Relaxed structures: Pnma Ir3Si4(100) on Cmcm NbB(111)

2 cells of Ir3Si4(100) on 2 of NbB(111), with [001] along [11-2]; the film is strained by −0.5% and −3.2% in the plane and +1.0% along its normal. The learned potential PET-MAD placed the film on the substrate, for up to three pairs of terminations. DFT then relaxed up to 6 Å on each side of the interface, with the rest of the substrate held and the rest of the film rigid, and the same atoms of each slab alone.

The interface (24 B, 24 Ir, 24 Nb and 32 Si atoms), relaxed in r2SCAN+rVV10:
104
Lattice="3.3795 4.5091 0 -5.7531 4.5091 0 0 0 44.8" pbc="T T F"
B -3.348 3.875 6.89
B 1.218 3.875 6.89
Nb -5.626 4.511 6.987
Nb -1.06 4.511 6.987
Nb -2.155 1.817 7.493
B 0.116 2.564 7.512
Nb -3.341 6.326 7.493
B -1.071 7.074 7.512
B -0.99 3.246 8.982
B -2.177 7.755 8.982
Nb -3.275 3.988 9.202
Nb 1.291 3.988 9.202
Nb 0.193 1.231 9.612
Nb -0.994 5.74 9.612
B -2.093 1.971 9.825
B -3.28 6.48 9.825
B -3.197 2.653 11.196
B 1.37 2.653 11.196
Nb -0.91 3.396 11.388
Nb -2.096 7.905 11.388
Nb -3.193 5.158 11.844
Nb 1.373 5.158 11.844
B 0.277 1.379 12.035
B -0.91 5.889 12.035
B -0.82 2.083 13.398
B -2.007 6.592 13.398
Nb -3.103 2.814 13.589
Nb 1.464 2.814 13.589
Nb -5.384 4.582 14.044
Nb -0.824 4.573 14.053
B -3.099 5.318 14.238
B 1.463 5.317 14.242
B -4.195 6.01 15.586
B 0.372 6.011 15.618
Nb -0.726 2.231 15.809
Nb -1.911 6.75 15.806
Nb 1.545 3.993 16.243
Nb -3.007 3.99 16.259
B -5.305 4.719 16.427
B -0.716 4.732 16.453
B -0.624 0.924 17.84
B -1.837 5.431 17.792
Nb -4.144 6.154 17.918
Nb 0.44 6.195 18.031
Nb -0.625 3.376 18.507
B 1.639 4.211 18.544
Nb -1.827 7.963 18.515
B -2.892 4.142 18.563
Si -1.5 5.492 19.826
Si 1.667 2.958 20.107
Ir 0.204 1.184 20.716
Ir -2.721 3.433 20.661
Ir 0.75 5.051 20.692
Ir -2.03 7.388 21.18
Si -0.568 3.252 21.355
Si -3.404 5.47 21.47
Si 2.424 4.352 22.449
Si -0.283 6.445 22.448
Si 0.6 1.752 23.209
Si -2.269 3.964 23.209
Ir 0.118 4.107 23.559
Ir -2.789 6.277 23.657
Ir 2.825 4.746 24.78
Ir -0.02 6.961 24.782
Si -1 2.615 25.148
Si -3.898 4.834 25.163
Si 0.498 4.633 25.91
Si -2.378 6.888 25.91
Si 0.135 1.09 26.914
Si -2.741 3.344 26.914
Ir -0.546 3.198 27.52
Ir 2.2 3.818 27.549
Ir -3.422 5.453 27.52
Ir -0.677 6.073 27.549
Si 1.502 5.918 28.566
Si -1.375 8.173 28.566
Si 1.249 2.538 29.345
Si -1.627 4.792 29.345
Ir -0.933 2.694 30.363
Ir 2.581 4.326 30.394
Ir -3.809 4.949 30.363
Ir -0.295 6.581 30.394
Si 0.386 4.472 30.997
Si -2.491 6.726 30.997
Si 0.241 1.252 32.005
Si -2.635 3.506 32.005
Si 2.114 3.728 32.763
Si -0.763 5.983 32.763
Ir -0.299 3.589 33.119
Ir -3.176 5.843 33.119
Ir -0.165 0.692 34.303
Ir -3.042 2.946 34.303
Si 0.823 5.094 34.715
Si -2.054 7.348 34.715
Si -0.695 3.041 35.406
Si -3.572 5.296 35.406
Si 2.549 4.355 36.542
Si -0.327 6.61 36.542
Ir 0.53 1.673 36.945
Ir -2.346 3.928 36.945
Ir 0.357 4.511 37.03
Ir -2.52 6.766 37.03
Si -1.616 1.855 37.928
Si -4.492 4.109 37.928

The strained slab of Pnma Ir3Si4(100) alone (24 Ir and 32 Si atoms), relaxed in r2SCAN+rVV10:
56
Lattice="3.3795 4.5091 0 -5.7531 4.5091 0 0 0 32" pbc="T T F"
Si 1.572 3.044 7.029
Si -1.305 5.298 7.029
Ir 0.146 1.182 7.944
Ir -2.731 3.437 7.944
Ir 0.834 5.095 8.024
Ir -2.043 7.35 8.024
Si -0.543 3.272 8.362
Si -3.419 5.527 8.362
Si 2.469 4.2 9.546
Si -0.408 6.455 9.546
Si 0.607 1.762 10.237
Si -2.27 4.017 10.237
Ir 0.119 4.127 10.642
Ir -2.758 6.381 10.642
Ir 2.865 4.762 11.826
Ir -0.011 7.017 11.826
Si -0.988 2.637 12.179
Si -3.864 4.892 12.179
Si 0.524 4.678 12.949
Si -2.352 6.933 12.949
Si 0.162 1.135 13.954
Si -2.715 3.389 13.954
Ir -0.52 3.243 14.56
Ir 2.226 3.864 14.589
Ir -3.396 5.498 14.56
Ir -0.65 6.118 14.589
Si -1.851 1.454 15.606
Si -4.728 3.709 15.606
Si 1.276 2.583 16.385
Si -1.601 4.837 16.385
Ir -0.906 2.74 17.402
Ir 2.608 4.371 17.434
Ir -3.783 4.994 17.402
Ir -0.269 6.626 17.434
Si 0.412 4.517 18.037
Si -2.464 6.771 18.037
Si 0.268 1.297 19.045
Si -2.609 3.551 19.045
Si 2.14 3.774 19.803
Si -0.736 6.028 19.803
Ir -0.273 3.634 20.159
Ir -3.149 5.888 20.159
Ir -0.139 0.737 21.343
Ir -3.015 2.991 21.343
Si 0.849 5.139 21.754
Si -2.027 7.393 21.754
Si -0.669 3.086 22.445
Si -3.545 5.341 22.445
Si 2.576 4.4 23.582
Si -0.301 6.655 23.582
Ir 0.556 1.719 23.985
Ir -2.32 3.973 23.985
Ir 0.383 4.556 24.07
Ir -2.493 6.811 24.07
Si -1.589 1.9 24.967
Si -4.466 4.154 24.967

The interface (24 B, 24 Ir, 24 Nb and 32 Si atoms), relaxed in r2SCAN+rVV10:
104
Lattice="3.3795 4.5091 0 -5.7531 4.5091 0 0 0 44.8" pbc="T T F"
B -3.348 3.875 6.926
B 1.218 3.875 6.926
Nb -5.626 4.511 7.024
Nb -1.06 4.511 7.024
Nb -2.155 1.817 7.53
B 0.116 2.564 7.549
Nb -3.341 6.326 7.53
B -1.071 7.074 7.549
B -0.99 3.246 9.019
B -2.177 7.755 9.019
Nb -3.275 3.988 9.238
Nb 1.291 3.988 9.238
Nb 0.193 1.231 9.649
Nb -0.994 5.74 9.649
B -2.093 1.971 9.862
B -3.28 6.48 9.862
B -3.197 2.653 11.233
B 1.37 2.653 11.233
Nb -0.91 3.396 11.425
Nb -2.096 7.905 11.425
Nb -3.193 5.158 11.881
Nb 1.373 5.158 11.881
B 0.277 1.379 12.072
B -0.91 5.889 12.072
B -0.82 2.083 13.435
B -2.007 6.592 13.435
Nb -3.103 2.814 13.626
Nb 1.464 2.814 13.626
Nb -5.393 4.58 14.095
Nb -0.815 4.579 14.07
B -3.102 5.335 14.264
B 1.464 5.307 14.284
B 0.374 6.006 15.64
B -4.195 6.009 15.666
Nb -0.719 2.22 15.849
Nb -1.919 6.747 15.84
Nb -3.021 3.974 16.206
Nb 1.561 3.99 16.328
B -0.714 4.748 16.434
B -5.287 4.712 16.505
B -1.797 5.418 17.79
B -0.666 0.894 17.859
Nb 0.4 6.144 18.03
Nb -4.079 6.159 18.098
B -2.86 4.13 18.339
Nb -0.668 3.406 18.421
Nb -1.775 7.966 18.637
B 1.606 4.132 18.75
Si -0.243 1.273 19.838
Si -2.79 3.566 20.127
Si 0.196 4.552 20.58
Si -2.857 6.707 20.599
Ir -4.168 4.989 21.358
Ir -0.639 6.598 21.385
Ir -1.15 2.715 21.5
Ir 2.339 4.327 21.506
Si 1.016 2.596 22.425
Si -1.932 4.821 22.378
Si 1.192 5.889 23.193
Si -1.668 8.153 23.206
Ir -3.729 5.432 24.246
Ir -0.976 6.057 24.219
Ir -0.859 3.187 24.294
Ir 1.913 3.79 24.291
Si -0.168 1.085 24.858
Si -3.051 3.328 24.855
Si 0.198 4.62 25.878
Si -2.678 6.874 25.878
Si -1.309 2.587 26.636
Si -4.185 4.842 26.636
Ir 2.54 4.7 26.993
Ir -0.337 6.955 26.993
Ir -0.188 4.091 28.19
Ir -3.064 6.345 28.19
Si 0.28 1.691 28.551
Si -2.597 3.945 28.551
Si 2.145 4.171 29.307
Si -0.731 6.425 29.307
Si -0.867 3.206 30.314
Si -3.744 5.461 30.314
Ir -0.186 1.097 30.916
Ir -3.062 3.352 30.916
Ir 0.446 4.989 30.945
Ir -2.43 7.244 30.945
Si 1.143 2.888 31.965
Si -1.733 5.143 31.965
Si -1.983 1.76 32.742
Si -4.86 4.014 32.742
Ir 0.196 1.613 33.743
Ir -2.681 3.868 33.743
Ir 0.072 4.456 33.775
Ir -2.805 6.711 33.775
Si 2.271 4.32 34.394
Si -0.606 6.574 34.394
Si -1.004 2.997 35.398
Si -3.881 5.252 35.398
Si 0.538 5.077 36.163
Si -2.339 7.331 36.163
Ir -0.484 0.62 36.502
Ir -3.361 2.874 36.502
Ir -0.591 3.627 37.579
Ir -3.467 5.882 37.579
Si 1.71 3.6 37.933
Si -1.166 5.854 37.933

The strained slab of Pnma Ir3Si4(100) alone (24 Ir and 32 Si atoms), relaxed in r2SCAN+rVV10:
56
Lattice="3.3795 4.5091 0 -5.7531 4.5091 0 0 0 32" pbc="T T F"
Si 0.025 1.266 6.998
Si -2.851 3.52 6.998
Si 0.162 4.512 7.867
Si -2.715 6.767 7.867
Ir -1.158 2.705 8.513
Ir -4.035 4.959 8.513
Ir 2.339 4.345 8.577
Ir -0.537 6.6 8.577
Si 1.023 2.553 9.496
Si -1.854 4.807 9.496
Si 1.237 5.885 10.3
Si -1.64 8.139 10.3
Ir -0.829 3.157 11.386
Ir 1.93 3.766 11.374
Ir -3.705 5.412 11.386
Ir -0.947 6.021 11.374
Si -0.145 1.052 11.963
Si -3.022 3.307 11.963
Si 0.23 4.6 12.99
Si -2.647 6.854 12.99
Si -1.277 2.567 13.748
Si -4.154 4.822 13.748
Ir 2.571 4.68 14.105
Ir -0.306 6.935 14.105
Ir -0.156 4.071 15.302
Ir -3.032 6.325 15.302
Si 0.311 1.671 15.663
Si -2.565 3.926 15.663
Si 2.177 4.151 16.419
Si -0.7 6.406 16.419
Si -0.835 3.187 17.425
Si -3.712 5.441 17.425
Ir -0.154 1.078 18.027
Ir -3.031 3.332 18.027
Ir 0.478 4.969 18.057
Ir -2.399 7.224 18.057
Si 1.175 2.869 19.077
Si -1.702 5.123 19.077
Si -1.952 1.74 19.854
Si -4.828 3.994 19.854
Ir 0.227 1.594 20.855
Ir -2.649 3.848 20.855
Ir 0.103 4.436 20.887
Ir -2.773 6.691 20.887
Si 2.302 4.3 21.506
Si -0.574 6.554 21.506
Si -0.973 2.978 22.51
Si -3.849 5.232 22.51
Si 0.569 5.057 23.275
Si -2.307 7.311 23.275
Ir -0.453 0.6 23.614
Ir -3.329 2.854 23.614
Ir -0.559 3.608 24.691
Ir -3.436 5.862 24.691
Si 1.742 3.58 25.045
Si -1.135 5.834 25.045

The interface (24 B, 24 Ir, 24 Nb and 32 Si atoms), relaxed in r2SCAN+rVV10:
104
Lattice="3.3795 4.5091 0 -5.7531 4.5091 0 0 0 44.8" pbc="T T F"
B -3.348 3.875 6.723
B 1.218 3.875 6.723
Nb -5.626 4.511 6.821
Nb -1.06 4.511 6.821
Nb -2.155 1.817 7.326
B 0.116 2.564 7.346
Nb -3.341 6.326 7.326
B -1.071 7.074 7.346
B -0.99 3.246 8.815
B -2.177 7.755 8.815
Nb -3.275 3.988 9.035
Nb 1.291 3.988 9.035
Nb 0.193 1.231 9.445
Nb -0.994 5.74 9.445
B -2.093 1.971 9.658
B -3.28 6.48 9.658
B -3.197 2.653 11.029
B 1.37 2.653 11.029
Nb -0.91 3.396 11.221
Nb -2.096 7.905 11.221
Nb -3.193 5.158 11.678
Nb 1.373 5.158 11.678
B 0.277 1.379 11.869
B -0.91 5.889 11.869
B -0.82 2.083 13.232
B -2.007 6.592 13.232
Nb -3.103 2.814 13.423
Nb 1.464 2.814 13.423
Nb -5.388 4.568 13.877
Nb -0.824 4.581 13.873
B -3.103 5.311 14.083
B 1.457 5.314 14.068
B -4.198 5.999 15.43
B 0.369 6.025 15.463
Nb -0.733 2.216 15.614
Nb -1.907 6.755 15.657
Nb -3.023 3.996 16.11
Nb 1.554 3.999 16.059
B -0.726 4.792 16.237
B -5.302 4.702 16.3
B -0.644 0.86 17.67
B -1.813 5.432 17.689
Nb -4.136 6.163 17.794
Nb 0.483 6.172 17.924
Nb -0.61 3.458 18.074
B -2.917 4.097 18.449
B 1.626 4.099 18.421
Nb -1.9 7.882 18.413
Si -4.263 5.124 20.086
Ir -1.917 5.274 20.076
Si -1.435 2.773 20.173
Ir 1.055 2.927 20.283
Ir -2.033 8.037 21.391
Ir 0.809 5.763 21.49
Si -0.146 1.405 21.823
Si -3.034 3.672 21.783
Si -1.516 5.71 22.448
Si 1.359 3.452 22.55
Si -4.793 4.38 23.528
Si -1.916 2.123 23.553
Ir -2.587 4.255 24.111
Ir 0.285 1.981 24.174
Ir 0.164 4.853 24.219
Ir -2.693 7.101 24.183
Si 2.349 4.692 25.192
Si -0.516 6.971 25.183
Si -0.782 3.572 25.986
Si -3.659 5.826 25.986
Ir -0.088 1.474 27.004
Ir -2.964 3.728 27.004
Ir 0.55 5.36 27.036
Ir -2.327 7.615 27.036
Si 1.231 3.251 27.639
Si -1.646 5.505 27.639
Si -1.79 2.285 28.647
Si -4.667 4.54 28.647
Si 0.082 4.762 29.405
Si -2.794 7.017 29.405
Ir 0.551 2.366 29.762
Ir -2.326 4.62 29.762
Ir -2.176 1.757 30.959
Ir -5.053 4.011 30.959
Si 1.671 3.866 31.319
Si -1.206 6.12 31.319
Si 0.157 1.837 32.075
Si -2.72 4.091 32.075
Si 0.527 5.376 33.091
Si -2.35 7.631 33.091
Ir -1.54 2.675 33.669
Ir 1.21 3.271 33.689
Ir -4.417 4.929 33.669
Ir -1.667 5.526 33.689
Si 2.534 5.064 34.74
Si -0.343 7.319 34.74
Si -0.63 3.895 35.554
Si -3.506 6.149 35.554
Ir -1.962 2.068 36.469
Ir -4.838 4.323 36.469
Ir 1.546 3.739 36.556
Ir -1.331 5.993 36.556
Si 0.224 1.917 37.165
Si -2.652 4.171 37.165
Si 0.406 5.23 38.112
Si -2.471 7.485 38.112

The strained slab of Pnma Ir3Si4(100) alone (24 Ir and 32 Si atoms), relaxed in r2SCAN+rVV10:
56
Lattice="3.3795 4.5091 0 -5.7531 4.5091 0 0 0 32" pbc="T T F"
Si -4.389 4.856 6.819
Si -1.174 3.056 7.087
Ir 1.114 2.617 7.337
Ir -2.133 5.193 7.342
Ir 0.904 5.887 8.413
Ir -2.086 7.946 8.419
Si -0.155 1.281 8.732
Si -3.093 3.617 8.737
Si 1.356 3.425 9.503
Si -1.486 5.67 9.515
Si -1.896 2.104 10.511
Si -4.787 4.339 10.499
Ir 0.295 1.943 11.123
Ir -2.589 4.206 11.124
Ir 0.174 4.808 11.164
Ir -2.702 7.069 11.194
Si 2.359 4.668 12.159
Si -0.518 6.921 12.158
Si -0.782 3.527 12.965
Si -3.659 5.782 12.965
Ir -0.087 1.429 13.983
Ir -2.964 3.684 13.983
Ir 0.55 5.316 14.014
Ir -2.327 7.57 14.014
Si 1.231 3.207 14.617
Si -1.645 5.461 14.617
Si -1.79 2.241 15.625
Si -4.667 4.496 15.625
Si 0.082 4.718 16.383
Si -2.794 6.973 16.383
Ir 0.551 2.321 16.74
Ir -2.325 4.576 16.74
Ir -2.176 1.712 17.937
Ir -5.053 3.967 17.937
Si 1.671 3.822 18.298
Si -1.206 6.076 18.298
Si 0.157 1.792 19.054
Si -2.72 4.047 19.054
Si 0.527 5.332 20.07
Si -2.349 7.586 20.07
Ir -1.54 2.631 20.647
Ir -4.417 4.885 20.647
Ir 1.21 3.227 20.667
Ir -1.666 5.482 20.667
Si 2.534 5.02 21.719
Si -0.343 7.274 21.719
Si -0.629 3.851 22.533
Si -3.506 6.105 22.533
Ir -1.962 2.024 23.448
Ir -4.838 4.279 23.448
Ir 1.546 3.694 23.534
Ir -1.33 5.949 23.534
Si 0.225 1.873 24.143
Si -2.652 4.127 24.143
Si 0.406 5.186 25.09
Si -2.47 7.441 25.09
